Relaxed point defects in Zr9N17Li17 (Cm)

Each is one defect in a periodic cell, named by the atoms that it adds and removes. Nearby atoms may have rearranged, and its site needn't be the most stable one. Unless it was free, the lattice is the bulk crystal's, which may come from another functional.

One N vacancy (Li51N50Zr27, net moment 1 μB), relaxed in r2SCAN:
128
Lattice="-8.5211 -4.9403 -5.4059 8.5312 -4.9403 -5.422 17.0573 -19.7611 -5.4301" pbc="T T T"
Li 13.286 -26.364 -14.191
Li 11.267 -23.3 -13.088
Li 17.101 -26.28 -12.969
Li 14.182 -24.704 -12.915
N 13.276 -23.057 -12.078
N 10.407 -21.427 -12.065
N 7.586 -19.752 -12.055
N 16.113 -24.708 -12.048
N 10.397 -24.701 -11.89
Zr 23.656 -24.704 -11.037
Zr 15.119 -19.748 -11.007
Zr 9.555 -22.967 -10.872
Zr 15.167 -23.026 -10.884
Zr 20.864 -23.036 -10.891
Zr 18.087 -21.49 -10.874
Zr 12.338 -21.429 -10.897
Zr 6.634 -18.143 -10.867
Zr 12.327 -18.094 -10.892
Zr 6.571 -14.9 -10.898
Zr 3.823 -13.156 -10.902
Zr 1.034 -11.604 -10.854
Zr 9.476 -19.746 -10.791
Zr 9.541 -16.52 -10.843
N 22.751 -23.05 -9.706
N 11.415 -22.978 -9.689
N 19.943 -21.484 -9.695
N 14.228 -21.409 -9.685
N 11.385 -19.758 -9.661
N 14.234 -18.122 -9.686
N 5.711 -16.461 -9.667
N 11.426 -16.539 -9.68
N 2.856 -14.826 -9.651
N 5.715 -13.18 -9.691
N 2.883 -11.595 -9.672
N 17.07 -23.049 -9.631
N 8.539 -21.412 -9.633
N 5.683 -19.76 -9.632
N 8.536 -18.135 -9.618
Li 10.486 -21.42 -8.758
Li 16.07 -21.438 -8.774
Li 7.537 -19.772 -8.755
Li 13.297 -19.767 -8.835
Li 4.746 -18.081 -8.765
Li 10.486 -18.101 -8.752
Li 16.07 -18.078 -8.769
Li 1.957 -16.476 -8.752
Li 13.275 -16.505 -8.771
Li 4.735 -14.812 -8.804
Li 1.96 -13.169 -8.752
Li 7.555 -13.155 -8.803
Li -1.004 -11.555 -8.759
Li -1.003 -8.193 -8.82
Li 7.545 -16.567 -8.73
Li 4.708 -11.567 -8.742
Li 19.788 -21.163 -7.681
Li 11.267 -16.214 -7.671
Li 11.268 -13.427 -7.664
Li 2.711 -8.482 -7.66
Li 14.207 -21.435 -7.579
Li 17.244 -19.761 -7.553
Li 14.193 -18.098 -7.577
Li 5.671 -16.474 -7.561
Li 5.696 -13.147 -7.563
Li 2.723 -11.295 -7.643
Li 0.237 -9.957 -7.551
Li -2.934 -8.218 -7.572
Li 11.365 -19.76 -7.541
Li 8.555 -18.154 -7.521
Li 17.072 -16.446 -7.537
Li 2.821 -14.82 -7.521
Li 8.699 -14.837 -7.536
Li 14.17 -14.822 -7.519
Li 0.024 -13.17 -7.513
Li 8.537 -11.529 -7.53
Li 5.658 -9.887 -7.502
N 13.287 -19.771 -6.714
N 16.128 -18.124 -6.664
N 13.27 -16.459 -6.67
N 4.761 -14.817 -6.701
N 13.264 -13.185 -6.667
N 4.742 -11.515 -6.656
N 10.4 -11.545 -6.654
N -3.77 -9.868 -6.687
N 4.757 -8.24 -6.659
N 10.401 -18.099 -6.647
N 7.599 -16.468 -6.641
N 7.602 -13.188 -6.648
N 1.873 -13.15 -6.637
N -0.923 -11.51 -6.619
N 7.588 -9.882 -6.639
N -3.789 -6.567 -6.637
N 1.866 -6.611 -6.633
N 10.387 -14.821 -6.474
N 1.877 -9.876 -6.458
Zr 15.148 -16.473 -5.471
Zr 9.554 -13.104 -5.454
Zr 12.322 -11.545 -5.492
Zr 6.628 -8.238 -5.452
Zr 3.825 -6.6 -5.485
Zr 12.28 -14.817 -5.351
Zr 6.638 -11.526 -5.441
Zr 3.777 -9.903 -5.35
Zr 9.475 -9.879 -5.39
Zr 1.103 -8.177 -5.363
Zr -1.941 -6.51 -5.359
Zr 0.945 -4.957 -5.395
Zr -4.793 -4.938 -5.338
N 11.41 -13.103 -4.272
N 5.696 -6.588 -4.268
N 8.539 -11.526 -4.215
N 5.694 -9.882 -4.217
N 2.889 -8.169 -4.25
N 8.542 -8.231 -4.213
N 0.011 -6.593 -4.218
N -2.838 -4.956 -4.194
N 2.864 -4.944 -4.242
Li 4.748 -8.198 -3.351
Li 4.78 -4.951 -3.419
Li 7.556 -9.87 -3.335
Li 1.974 -6.57 -3.316
Li -0.952 -4.91 -3.312
Li -3.794 -3.262 -3.341
Li 1.944 -3.294 -3.339
Li 5.676 -6.59 -2.137
Li 2.853 -4.923 -2.117
Li 0.018 -3.29 -2.098
N 1.868 -3.273 -1.225
N -0.924 -1.631 -1.228
